Relaxed point defects in Ag4Sn3Se8 (P4132)

Each is one defect in a periodic cell, named by the atoms that it adds and removes. Nearby atoms may have rearranged, and its site needn't be the most stable one. Unless it was free, the lattice is the bulk crystal's, which may come from another functional.

One Ag vacancy (Ag15Se32Sn12), relaxed in r2SCAN+rVV10:
59
Lattice="11.1917 0 0 0 11.1917 0 0 0 11.1917" pbc="T T T"
Se 1.293 6.832 1.128
Se 4.041 4.158 1.246
Se 6.887 1.604 1.339
Se 4.45 9.92 1.291
Se 1.405 1.344 1.449
Ag 9.749 1.323 1.396
Sn 4.182 1.448 1.384
Sn 1.361 4.136 1.403
Se 9.821 4.186 1.404
Sn 9.802 7.015 1.415
Ag 7.091 9.808 1.377
Ag 6.906 4.218 1.505
Se 9.716 9.696 1.483
Se 7.084 6.832 1.563
Ag 2.812 8.271 2.612
Se 9.871 1.271 4.122
Se 4.123 1.509 4.079
Se 1.267 4.135 4.106
Sn 1.397 1.438 4.169
Ag 4.185 4.219 4.2
Sn 7.086 6.994 4.243
Se 9.88 7.042 4.194
Se 1.417 9.85 4.233
Sn 9.864 9.766 4.162
Ag 4.394 9.986 4.216
Ag 9.831 4.157 4.28
Se 7.189 4.283 4.338
Se 4.368 6.877 4.296
Se 7.111 9.696 4.392
Se 1.512 1.325 6.862
Ag 4.195 1.48 6.937
Se 9.949 9.723 6.901
Se 4.173 9.795 6.945
Ag 9.789 1.395 6.998
Sn 7.007 4.235 7.036
Sn 4.203 7.024 7.006
Se 7.036 6.999 6.978
Ag 9.898 6.99 7.043
Sn 1.44 9.785 7.025
Ag 7.1 9.876 7.009
Se 6.881 1.541 7.065
Se 4.271 4.334 7.149
Se 9.737 4.267 7.135
Se 1.52 7.097 7.089
Se 6.91 9.95 9.622
Ag 1.31 1.376 9.745
Ag 1.406 6.991 9.709
Se 4.391 7.163 9.728
Se 1.503 9.963 9.722
Se 4.195 1.399 9.792
Sn 6.963 1.458 9.801
Se 6.983 4.217 9.803
Sn 9.759 4.202 9.826
Ag 4.088 4.317 9.792
Sn 4.194 9.84 9.795
Se 9.655 1.475 9.869
Se 1.263 3.992 9.874
Se 9.609 6.927 9.903
Ag 7.001 7.116 9.898
